Relaxed structures: Pt3Ca on amorphous Al2O3

The learned potential PET-MAD made the oxide and the electrode by melting and quenching. DFT then relaxed the atoms toward forces of 0.1 eV/Å.

A periodic stack of oxide and electrode (Al58Ca14O87Pt41), relaxed in r2SCAN:
200
Lattice="10.5 0 0 0 10.5 0 0 0 26.7398" pbc="T T T"
Al 2.225 5.997 0.021
Al 0.767 0.174 0.059
O 8.658 2.186 0.183
O 0.6 6.477 0.425
O 6.213 6.497 0.429
O 4.219 9.96 0.356
O 8.619 8.119 0.544
Al 1.348 2.77 0.596
O 8.83 5.567 0.604
Al 8.182 9.927 0.603
Al 4.49 1.077 0.811
O 3.126 2.262 0.761
O 10.406 3.706 1.189
Al 4.913 5.565 1.165
O 1.607 9.27 1.153
Al 7.198 7.547 1.435
O 3.313 6.201 1.501
O 0.651 1.259 1.563
O 6.725 9.184 1.623
Al 10.252 5.383 1.776
Al 9.032 2.126 1.962
O 8.357 0.445 2.074
O 5.605 1.181 2.17
O 7.641 3.237 2.482
O 5.577 4.755 2.525
Al 1.74 9.261 2.908
Al 6.748 10.371 2.926
O 0.977 5.916 2.953
O 7.138 6.756 2.992
Al 7.493 4.949 3.088
Al 2.644 6.309 3.122
Al 6.246 2.422 3.262
Al 0.693 1.016 3.379
O 9.234 5.284 3.354
O 9.937 2.281 3.531
O 0.12 9.759 3.544
O 2.409 0.275 3.554
O 2.563 7.947 3.76
O 3.187 4.991 4.12
Al 5 4.796 4.229
O 5.94 9.216 4.192
O 7.015 1.143 4.273
O 4.929 2.98 4.293
Al 10.483 5.901 4.45
Al 6.681 7.542 4.568
O 6.881 4.54 4.716
O 5.18 6.446 4.905
O 8.366 8.218 4.951
Al 10.346 2.875 5.142
Al 10.054 9.078 5.113
O 1.142 1.708 5.185
O 0.386 7.399 5.256
Al 2.329 0.448 5.364
O 0.652 4.494 5.413
Al 2.198 7.974 5.64
Al 5.119 9.829 5.638
Al 2.473 4.766 5.774
O 4.037 0.777 5.872
Al 7.698 1.15 5.914
O 1.402 9.548 5.909
Al 4.674 2.469 5.957
O 8.995 10.353 6.046
O 8.838 2.709 6.096
Al 7.441 3.889 6.224
O 3.945 8.627 6.153
O 2.792 6.423 6.342
O 3.509 3.608 6.49
O 6.484 7.628 6.533
Al 7.836 8.981 6.524
O 6.373 2.478 6.594
Al 4.634 7.008 6.601
O 6.532 10.299 6.696
O 8.016 5.143 7.253
O 8.598 8.111 7.822
Al 7.451 6.709 7.936
Ca 5.465 0.164 8.83
Ca 9.27 3.831 8.751
Pt 5.123 6.132 9.03
Pt 3.449 8.311 9.641
Ca 9.702 8.599 9.635
Pt 4.165 3.76 9.946
Pt 2.553 5.96 9.929
Pt 1.537 3.617 10.198
Pt 0.207 1.408 10.348
Pt 2.901 1.422 10.294
Pt 6.015 8.215 10.349
Pt 6.739 3.917 10.363
Pt 7.863 6.269 10.373
Pt 10.402 5.734 10.538
Pt 8.168 1.744 10.861
Pt 5.502 1.762 11.051
Pt 1.573 9.821 11.103
Pt 4.233 9.923 11.63
Pt 6.903 10.145 12
Pt 9.587 10.245 12.027
Ca 4.904 5.742 12.106
Pt 2.735 7.84 12.272
Ca 10.132 3.308 12.428
Pt 1.927 5.29 12.414
Pt 7.275 7.608 12.63
Pt 7.664 4.849 12.668
Ca 3.273 2.615 12.847
Ca 10.101 7.154 13.152
Pt 4.903 0.496 13.888
Ca 7.411 1.958 13.894
Ca 1.521 10.055 14.038
Pt 8.141 9.474 14.26
Pt 2.3 6.866 14.59
Ca 5.018 8.288 14.566
Pt 1.153 4.442 14.764
Pt 3.819 4.68 14.771
Pt 9.008 4.632 14.919
Pt 6.431 4.684 15.034
Pt 7.809 7.001 15.17
Pt 10.186 2.485 15.608
Pt 5.031 2.542 15.665
Pt 2.363 2.417 15.804
Pt 0.071 6.421 16.088
Pt 9.844 8.785 16.176
Pt 3.501 0.109 16.292
Pt 6.146 0.199 16.344
Pt 8.696 0.566 16.318
Pt 0.866 0.414 16.601
Pt 1.963 8.408 16.628
Pt 5.598 6.311 16.863
Ca 7.697 3.235 17.293
Ca 2.709 5.595 17.419
Pt 4.421 8.556 17.663
Ca 7.515 8.312 17.913
Ca 4.338 1.984 18.366
Al 5.869 5.317 19.034
O 4.273 4.418 19.215
O 7.27 4.215 19.379
O 1.604 5.508 19.489
O 5.967 1.591 19.893
O 6.198 6.847 19.901
O 8.887 6.289 20.028
Al 4.738 7.965 20.025
O 7.518 9.106 20.08
Al 0.203 6.187 20.346
Al 3.106 5.075 20.353
Al 6.544 10.485 20.568
Al 8.496 4.531 20.674
O 3.608 6.765 20.894
Al 7.661 7.511 20.914
O 4.909 9.615 21.02
Al 6.098 2.825 21.217
O 10.205 4.673 21.337
O 0.928 7.377 21.468
O 7.916 3.151 21.712
O 2.565 4.059 21.731
O 5.633 4.474 21.689
O 7.118 0.667 22.042
O 4.658 1.976 22.257
O 6.454 7.353 22.305
O 8.854 7.402 22.301
Al 4.325 0.13 22.361
Al 2.538 6.973 22.358
Al 0.956 4.458 22.575
O 2.61 0.618 22.746
Al 5.612 5.847 22.738
Al 2.848 2.534 22.813
Al 7.999 1.829 22.93
Al 10.415 7.384 23.107
O 1.109 2.865 23.283
O 2.939 8.491 23.303
O 1.229 6.027 23.39
O 3.998 6.209 23.406
O 0.204 9.176 23.57
Al 7.707 7.391 23.697
Al 1.848 9.828 23.746
O 9.399 1.188 23.846
O 5.042 0.124 23.999
Al 5.14 1.896 24.218
O 6.867 2.241 24.228
O 6.745 5.859 24.209
O 7.786 9.156 24.19
O 3.654 2.869 24.381
Al 3.99 7.569 24.493
Al 9.34 9.968 24.458
Al 0.001 2.446 24.582
O 9.362 7.082 24.686
Al 6.238 9.691 24.945
O 9.72 3.912 24.965
O 5.476 8.165 25.021
O 1.931 9.98 25.49
Al 6.331 5.326 25.799
O 0.902 1.789 25.907
O 2.946 7.405 25.922
O 7.05 0.227 26.142
Al 7.074 2.1 26.064
Al 3.683 3.33 26.111
O 5.209 2.055 26.153
O 7.18 3.916 26.226
O 9.697 10.104 26.201
O 4.672 4.802 26.31
Al 9.567 6.934 26.404
Al 8.958 3.933 26.525
O 2.147 4.265 26.468
Al 2.866 9.048 26.674

A periodic stack of oxide and electrode (Al58Ca14O87Pt41), relaxed in r2SCAN:
200
Lattice="10.5 0 0 0 10.5 0 0 0 26.4355" pbc="T T T"
O 8.154 10.091 0.121
O 5.653 0.803 0.211
O 2.755 1.404 0.3
O 2.48 9.5 0.383
O 7.169 7.432 0.479
Al 8.779 1.181 0.591
Al 0.656 9.692 0.829
Al 2.397 7.619 0.851
O 4.287 7.558 1.021
O 0.467 2.934 1.147
O 5.566 3.436 1.117
Al 7.002 4.486 1.323
Al 1.552 4.414 1.385
O 0.791 8.114 1.709
Al 2.902 0.36 1.77
O 2.211 6.13 1.836
O 1.153 0.294 2.249
O 9.065 1.517 2.222
O 0 5.042 2.155
Al 7.434 7.254 2.289
Al 9.744 3.374 2.381
O 6.507 5.764 2.376
Al 4.418 3.152 2.496
O 2.902 3.978 2.506
O 8.048 3.893 2.589
Al 0.273 6.714 2.723
Al 4.6 7.953 2.722
O 3.934 1.491 2.852
O 3.803 9.536 2.897
O 6.311 8.384 3.118
O 8.994 7.157 3.158
Al 10.358 0.964 3.312
Al 2.726 5.465 3.569
O 4.151 6.599 3.824
O 5.293 3.819 3.927
O 10.345 2.711 3.959
Al 7.017 4.542 3.986
Al 4.335 0.293 4.076
O 1.317 6.4 4.189
O 9.901 10.267 4.383
O 6.073 0.33 4.625
Al 6.548 9.121 4.769
O 6.923 6.136 4.889
O 2.686 4.119 5.044
Al 8.69 6.839 5.016
O 7.574 3.116 5.079
O 9.263 5.17 5.14
Al 9.336 3.462 5.24
Al 5.244 6.584 5.285
Al 4.373 3.81 5.516
O 8.009 8.562 5.454
O 3.424 0.085 5.557
O 5.178 8.348 5.647
Al 6.654 1.728 5.718
Al 9.61 9.354 5.778
Al 1.215 6.758 5.933
O 10.178 7.637 5.913
O 4.985 2.264 6.167
O 4.751 5.3 6.332
Al 1.526 3.655 6.396
O 2.608 7.676 6.481
Al 3.699 9.041 6.579
O 10.269 2.905 6.651
O 7.691 1.133 6.957
Al 3.662 1.228 7.015
O 1.23 5.3 6.982
O 10.084 10.345 7.131
O 2.564 2.595 7.313
Al 9.371 1.416 7.58
Ca 3.544 5.955 8.162
Ca 10.015 4.908 8.567
Pt 3.842 10.056 8.744
Ca 0.755 9.525 8.83
Ca 6.844 0.311 9.093
Pt 5.311 8.024 9.711
Ca 2.532 2.065 9.84
Pt 9.353 1.889 9.928
Pt 6.268 5.643 10.121
Pt 2.643 7.834 10.126
Pt 7.888 7.673 10.389
Pt 7.056 3.147 10.529
Pt 2.228 5.32 10.612
Pt 0.046 7.232 10.563
Pt 4.515 3.89 10.876
Pt 9.302 9.93 10.851
Pt 8.688 5.246 10.99
Pt 0.279 3.745 11.148
Pt 5.325 1.425 11.459
Pt 3.877 9.722 11.488
Pt 6.53 9.473 11.776
Pt 0.426 1.347 12.037
Pt 1.243 9.184 12.021
Ca 4.434 6.749 12.083
Pt 2.53 3.254 12.506
Ca 7.954 1.193 12.946
Pt 9.152 8.278 12.859
Ca 0.929 6.115 13.084
Ca 6.494 4.436 13.21
Pt 2.638 0.533 13.399
Pt 9.555 3.668 13.487
Pt 6.7 7.634 13.759
Pt 4.553 2.221 13.98
Pt 3.025 8.446 13.953
Pt 5.275 10.107 14.066
Pt 0.086 10.3 14.203
Pt 8.65 6.024 14.368
Pt 1.085 2.292 14.775
Pt 4.522 6.596 14.984
Pt 2.993 4.31 15.092
Pt 8.154 9.587 15.139
Pt 10.435 7.929 15.27
Pt 0.28 4.793 15.611
Pt 9.154 1.45 15.654
Pt 2.07 6.684 15.761
Pt 5.561 3.524 15.915
Pt 8.176 3.828 15.859
Pt 5.987 8.517 16.161
Pt 6.611 5.867 16.337
Pt 3.282 1.92 16.433
Ca 2.14 9.722 16.443
Ca 6.444 0.995 16.965
Ca 8.608 7.475 17.232
Ca 0.374 2.823 17.606
Ca 4.09 5.166 17.708
Al 2.873 1.187 18.631
O 1.914 10.206 18.896
O 8.204 7.962 19.413
O 7.147 1.211 19.452
O 1.854 2.454 19.628
O 9.781 3.181 19.71
O 9.737 0.398 19.771
O 4.199 1.578 19.808
O 4.547 4.323 19.924
Al 8.692 1.846 20.009
O 5.295 9.607 20.132
Al 8.778 9.422 20.183
Al 0.848 10.101 20.242
Al 5.658 0.757 20.317
Al 3.393 3.044 20.423
Al 7.622 6.799 20.565
O 5.824 6.872 20.578
Al 0.686 3.425 20.78
O 7.423 4.981 20.936
Al 5.635 5.159 20.931
O 10.323 8.768 20.881
O 2.18 4.44 21.047
Al 4.836 8.281 21.064
O 3.238 7.895 21.619
O 8.37 2.213 21.793
O 8.092 9.817 21.769
O 1.651 10.294 21.867
O 5.923 1.227 22.077
Al 8.425 4.008 22.073
O 10.095 4.535 22.109
O 8.28 7.31 22.111
O 0.821 2.441 22.324
O 3.737 2.851 22.262
Al 3.257 4.573 22.41
Al 7.59 0.789 22.604
O 4.975 5.129 22.619
Al 2.06 8.66 22.602
Al 9.585 8.662 22.561
O 5.615 8.596 22.71
Al 0.878 0.87 23.062
O 0.595 7.849 23.245
Al 4.848 1.969 23.286
Al 7.113 7.888 23.299
Al 0.606 3.888 23.405
O 9.984 10.343 23.47
O 7.681 4.192 23.7
O 2.158 4.829 23.739
Al 4.594 9.354 23.896
O 2.872 9.167 24.125
Al 5.926 4.901 24.183
O 7.384 0.404 24.287
O 4.368 0.58 24.254
O 6.703 6.569 24.434
O 8.435 8.419 24.366
O 1.698 1.288 24.542
O 5.444 3.117 24.594
O 10.295 3.292 24.852
Al 0.469 7.328 24.948
Al 9.306 9.911 25.099
Al 8.655 3.868 25.204
O 9.736 6.111 25.179
Al 2.874 0.216 25.35
Al 2.857 5.321 25.33
O 5.528 8.828 25.31
O 4.619 5.713 25.37
Al 8.153 6.722 25.555
O 2.026 6.847 25.683
Al 6.601 10.209 25.742
O 0.027 8.797 25.805
Al 1.184 2.271 26.082
Al 5.457 7.216 26.129
Al 5.99 2.392 26.167
O 7.869 2.505 26.197
O 2.177 4.007 26.2
O 7.689 4.997 26.225
O 10.339 0.709 26.275

A periodic stack of oxide and electrode (Al58Ca14O87Pt41), relaxed in r2SCAN:
200
Lattice="10.5 0 0 0 10.5 0 0 0 26.7045" pbc="T T T"
O 3.154 6.151 0.045
O 8.8 7.98 0.227
O 6.832 10.373 0.469
O 1.197 0.852 0.666
O 8.975 2.04 0.794
O 6.267 7.243 0.843
Al 7.063 5.699 0.866
Al 9.993 6.803 0.87
Al 7.242 8.674 0.966
Al 2.953 1.039 1.142
Al 4.061 5.827 1.483
Al 2.447 8.47 1.515
Al 10.468 1.678 1.644
O 5.597 4.784 1.57
Al 7.781 0.844 1.831
O 0.988 7.377 1.814
O 8.623 6.003 1.898
O 3.65 2.435 1.987
O 2.871 10.089 2.27
O 6.575 1.935 2.432
Al 5.337 3.105 2.38
O 3.733 7.464 2.38
O 7.658 9.366 2.538
O 2.833 4.996 2.553
O 9.419 0.733 2.732
O 0.894 2.779 2.668
Al 1.659 6.201 3.089
Al 2.784 3.246 3.395
O 0.19 5.377 3.483
Al 9.01 5.773 3.585
O 4.658 3.712 3.936
Al 2.545 10.45 4.04
Al 0.115 3.562 4.096
Al 4.057 7.702 4.172
Al 7.61 8.81 4.164
Al 9.916 0.398 4.372
O 8.798 4.194 4.423
O 0.91 10.049 4.387
O 3.107 1.574 4.471
O 2.19 7.203 4.45
O 8.651 7.256 4.529
O 6.025 8.04 4.461
O 1.75 3.903 4.8
O 3.697 9.331 4.884
O 10.331 2.002 5.068
O 8.296 10.278 5.122
Al 4.919 4.572 5.418
O 4.465 6.324 5.363
O 5.949 1.74 5.689
Al 4.237 1.84 5.85
O 6.534 5.081 6.022
Al 6.001 7.073 5.956
Al 8.119 4.143 6.087
Al 1.597 7.314 6.101
Al 7.369 1.002 6.295
Al 9.072 7.072 6.301
O 3.84 3.561 6.458
Al 2.12 4.137 6.483
O 0.016 7.996 6.547
O 8.467 2.451 6.721
Al 3.813 9.48 6.669
Al 10.282 2.008 6.837
O 9.09 5.413 6.873
O 7.477 7.613 6.859
O 1.967 5.815 6.952
O 3.731 0.66 7.11
O 5.16 8.363 7.157
O 2.326 8.616 7.151
O 1.039 3.112 7.467
O 0.11 0.449 7.596
O 7.082 0.063 7.759
Al 0.638 9.231 7.915
Al 6.813 8.861 8.007
Ca 3.524 6.835 8.405
Ca 7.562 5.897 8.735
Ca 2.39 1.532 8.86
Ca 0.271 4.605 9.375
Pt 8.117 3.352 9.591
Pt 9.706 8.087 9.553
Ca 9.252 0.57 9.8
Pt 5.539 4.088 9.929
Ca 5.757 0.444 10.046
Pt 7.216 8.271 10.238
Pt 1.529 7.05 10.344
Pt 1.276 9.669 10.452
Pt 3.056 4.862 10.627
Pt 5.205 6.563 10.613
Pt 3.768 8.881 10.649
Pt 1.45 2.592 11.332
Pt 4.099 2.432 11.357
Pt 8.024 5.204 11.619
Pt 6.772 2.598 11.749
Pt 9.425 2.836 11.869
Ca 9.512 8.28 12.317
Pt 5.717 8.545 12.337
Pt 2.851 0.344 12.453
Pt 0.24 0.506 12.587
Ca 2.974 7.144 12.821
Pt 5.449 0.714 13.051
Pt 8.105 0.746 13.073
Pt 2.359 4.317 13.075
Ca 5.442 4.717 13.18
Pt 7.384 6.85 13.578
Ca 10.122 5.271 13.991
Pt 3.694 2.366 14.242
Pt 1.517 9.281 14.242
Pt 7.887 3.28 14.262
Pt 4.129 9.388 14.454
Pt 10.189 2.002 14.613
Pt 6.81 9.517 14.609
Pt 9.485 9.691 14.704
Pt 1.573 3.536 15.405
Pt 5.495 7.284 15.532
Pt 3.766 5.02 15.603
Pt 2.844 7.427 15.665
Pt 7.551 5.41 15.835
Pt 5.255 0.815 15.889
Pt 5.828 3.378 15.929
Pt 0.287 7.761 16.013
Pt 8.132 7.95 16.172
Ca 8.113 1.181 16.445
Pt 9.623 3.903 16.466
Pt 3.509 2.444 16.932
Ca 2.576 10.07 16.971
Pt 9.477 6.323 17.749
Pt 1.022 2.631 17.775
Ca 1.744 5.56 17.784
Ca 5.558 5.553 18.029
O 8.758 0.897 18.54
Al 3.323 2.122 19.22
O 2.611 9.342 19.341
O 3.369 6.388 19.595
Al 8.633 9.939 19.563
Al 8.291 2.01 19.85
O 10.302 9.397 19.756
O 4.817 1.308 19.957
O 7.108 3.377 20.035
O 3.985 3.671 20.045
Al 9.738 7.428 20.046
O 5.292 8.758 20.033
O 1.816 1.542 20.112
O 6.534 6.018 20.063
Al 3.574 8.09 20.132
Al 1.32 10.254 20.105
O 8.117 8.334 20.226
O 7.413 0.465 20.489
Al 5.486 2.853 20.543
O 9.643 2.707 20.612
Al 5.703 10.436 20.612
Al 6.548 7.638 20.677
Al 3.212 5.084 20.818
Al 0.805 2.809 20.975
Al 7.635 4.94 20.95
O 9.222 5.755 20.957
O 1.462 4.561 21.053
O 0.507 7.342 21.662
O 1.39 10.084 21.835
O 3.246 7.878 21.895
Al 0.2 5.588 21.951
O 5.673 2.803 22.239
O 4.123 5.296 22.302
O 5.418 10.429 22.308
O 6.121 7.667 22.398
Al 1.662 8.442 22.496
O 0.942 2.268 22.648
O 7.113 5.031 22.657
Al 1.756 0.688 23.207
Al 4.254 6.891 23.24
Al 5.108 1.499 23.315
Al 5.433 4.373 23.319
O 3.359 1.321 23.484
O 0.144 4.86 23.55
Al 7.025 6.68 23.687
Al 5.848 9.357 23.708
O 1.857 9.393 24.061
Al 0.594 3.083 24.218
O 5.488 5.954 24.282
O 2.482 6.767 24.273
O 4.45 8.436 24.304
O 4.756 3.12 24.43
O 8.747 6.671 24.351
O 7.212 8.524 24.472
O 5.86 0.452 24.569
O 1.265 1.335 24.86
Al 3.26 2.373 24.996
Al 9.487 5.187 25.014
O 9.554 3.332 25.095
O 2.069 3.779 25.133
Al 2.901 8.334 25.053
Al 8.813 8.345 25.157
O 10.002 9.574 25.258
Al 2.022 5.553 25.563
Al 0.962 10.317 25.783
Al 5.834 1.031 26.196
O 0.257 5.886 26.191
O 6.655 2.509 26.282
Al 8.244 3.075 26.282
O 8.057 4.889 26.324
O 3.935 1.24 26.364
O 2.254 9.032 26.544

A periodic stack of oxide and electrode (Al58Ca14O87Pt41), relaxed in r2SCAN:
200
Lattice="10.5 0 0 0 10.5 0 0 0 26.1316" pbc="T T T"
O 8.034 0.379 0.114
O 8.883 5.712 0.16
O 5.181 3.196 0.321
O 3.793 8.497 0.533
Al 4.927 5.044 0.566
O 5.817 6.61 0.597
Al 7.618 7.017 0.695
O 3.19 5.047 1.006
Al 2.105 7.565 1.076
O 4.362 0.69 1.21
Al 0.471 2.129 1.245
O 0.697 6.304 1.219
Al 6.642 3.091 1.289
Al 2.813 10.216 1.289
Al 5.233 8 1.719
O 6.992 8.592 1.685
Al 8.096 0.709 1.801
O 1.303 3.515 1.791
O 1.817 1.104 1.867
O 1.606 9.074 1.968
O 9.498 1.811 2.122
O 6.62 1.587 2.233
O 6.183 4.546 2.155
Al 1.994 5.069 2.408
O 8.233 6.628 2.387
Al 9.977 6.368 2.534
O 2.73 6.789 2.648
Al 5.15 0.575 2.884
O 4.683 9.293 2.891
O 8.672 10.194 3.043
Al 2.355 2.38 3.051
Al 8.252 8.446 3.078
O 10.01 7.977 3.263
O 5.302 6.987 3.402
O 2.981 3.99 3.54
O 0.486 5.396 3.566
Al 0.822 9.046 3.642
Al 6.299 5.486 3.664
Al 9.831 1.139 3.754
O 3.85 1.476 3.802
O 0.947 2.077 4.142
Al 3.36 7.233 4.249
O 6.129 0.012 4.377
Al 5.704 8.712 4.405
O 8.586 1.988 4.746
O 7.466 8.177 4.689
O 2.066 8.451 4.68
O 0.031 10.279 4.709
O 7.622 5.497 4.89
O 5.315 4.655 4.998
Al 3.598 4.375 5.145
Al 0.768 5.621 5.273
O 2.597 5.851 5.319
Al 7.069 1.1 5.415
O 4.375 8.203 5.488
Al 4.054 1.42 5.616
Al 1.252 2.539 5.794
Al 8.284 6.911 5.813
O 0.272 4.045 5.951
O 10.176 6.793 6.022
O 2.973 2.907 6.055
Al 9.266 3.018 6.103
O 5.653 1.825 6.19
Al 2.873 8.979 6.193
Al 9.78 0.095 6.344
O 3.142 0.176 6.384
Al 6.591 4.764 6.365
O 8.025 0.347 6.658
O 10.457 1.718 6.682
O 7.809 3.518 6.794
O 9.947 9.205 7.264
O 1.998 8.164 7.495
Al 0.249 7.718 7.573
Pt 7.304 6.525 7.967
Ca 6.659 2.314 8.295
Ca 7.904 9.204 8.25
Pt 5.285 4.868 8.509
Ca 3.028 2.803 9.244
Pt 9.492 6.776 9.497
Ca 2.66 8.745 9.61
Pt 9.624 1.412 10.014
Pt 7.462 5.112 10.203
Pt 10.084 9.311 10.429
Pt 7.474 10.444 10.619
Pt 5.152 1.166 10.847
Pt 5.249 6.48 10.832
Pt 1.39 0.7 10.936
Pt 7.537 2.572 10.985
Pt 5.154 3.855 11.054
Pt 5.368 9.034 11.061
Ca 10.296 4.21 11.273
Pt 0.762 7.178 11.342
Pt 2.81 5.115 11.644
Pt 3.099 2.478 12.04
Ca 7.959 7.508 12.082
Pt 3.352 7.692 12.159
Pt 3.447 10.325 12.357
Ca 9.253 0.553 12.695
Pt 7.473 4.528 12.8
Pt 1.339 8.989 13.411
Ca 5.758 1.929 13.539
Ca 4.864 5.623 13.639
Pt 1.521 1.127 13.7
Pt 1.601 6.354 13.749
Pt 1.602 3.761 13.761
Pt 9.761 5.026 14.124
Pt 9.861 7.635 14.535
Pt 10.03 2.445 14.758
Pt 3.576 9.011 14.854
Pt 7.666 6.326 15.154
Pt 10.148 10.234 15.194
Pt 7.679 3.718 15.311
Pt 3.499 1.148 15.417
Pt 7.877 1.101 15.62
Pt 7.855 8.925 15.623
Pt 3.315 3.74 15.877
Pt 5.585 7.684 15.947
Pt 3.247 6.446 15.967
Pt 5.678 10.294 15.984
Pt 1.397 8.406 16.199
Pt 5.591 2.414 16.316
Pt 5.546 5.07 16.303
Ca 0.442 5.416 16.643
Ca 1.254 1.439 17.055
Pt 9.187 2.764 17.333
Ca 3.728 9.242 17.759
Ca 7.347 6.81 18.05
Ca 8.397 10.267 18.165
O 9.484 5.927 18.478
O 0.025 0.462 19.083
Al 9.155 4.275 19.083
O 2.824 0.435 19.188
O 8.722 8.31 19.638
Al 10.118 7.068 19.705
Al 1.318 10.018 19.737
O 1.089 8.257 19.817
Al 9.611 1.769 19.862
O 7.846 1.519 19.977
O 5.046 2.855 20.087
O 1.116 5.856 20.119
Al 3.614 1.714 20.16
O 10.294 3.38 20.22
O 7.671 4.36 20.154
O 6.366 7.126 20.306
Al 6.777 2.812 20.473
O 2.672 3.198 20.582
Al 1.233 4.202 20.739
Al 2.186 7.114 20.836
O 3.534 5.8 21.012
O 3.679 8.278 20.963
Al 7.561 8.358 21.001
Al 4.225 4.136 21.142
O 9.287 6.195 21.157
Al 7.441 5.799 21.287
Al 4.9 6.898 21.423
O 7.058 9.871 21.523
O 1.681 10.296 21.467
O 9.625 1.011 21.613
O 4.144 0.817 21.678
O 5.829 5.058 21.729
Al 3.344 9.748 21.907
Al 7.879 0.779 22.065
O 6.664 2.124 22.186
O 0.843 4.571 22.41
Al 0.51 0.568 22.535
Al 10.441 6.117 22.498
O 7.533 7.302 22.468
O 1.228 7.388 22.479
O 4.377 3.47 22.841
Al 5.045 1.821 22.905
O 5.036 6.873 23.209
O 1.144 1.991 23.389
O 3.212 9.098 23.537
Al 5.206 5.046 23.552
Al 0.394 3.577 23.777
O 8.143 0.521 23.871
Al 1.552 8.477 23.916
O 0.674 10.038 23.949
O 9.698 5.898 24.034
Al 6.62 7.34 24.019
O 9.182 3.258 24.077
O 6.829 5.376 24.334
O 4.816 0.986 24.465
O 5.857 9.064 24.606
Al 1.495 1.07 24.921
Al 8.338 4.641 24.95
O 4.163 4.99 24.968
Al 4.179 9.55 24.986
Al 7.48 9.732 25.017
O 1.056 4.565 25.137
Al 8.722 1.777 25.153
O 7.903 7.985 25.262
O 1.354 7.518 25.391
O 2.677 2.469 25.528
Al 2.696 4.238 25.641
Al 0.105 6.095 25.608
O 2.644 10.426 25.637
O 0.001 1.621 25.762
Al 4.255 1.793 25.948
O 7.856 3.117 26.11
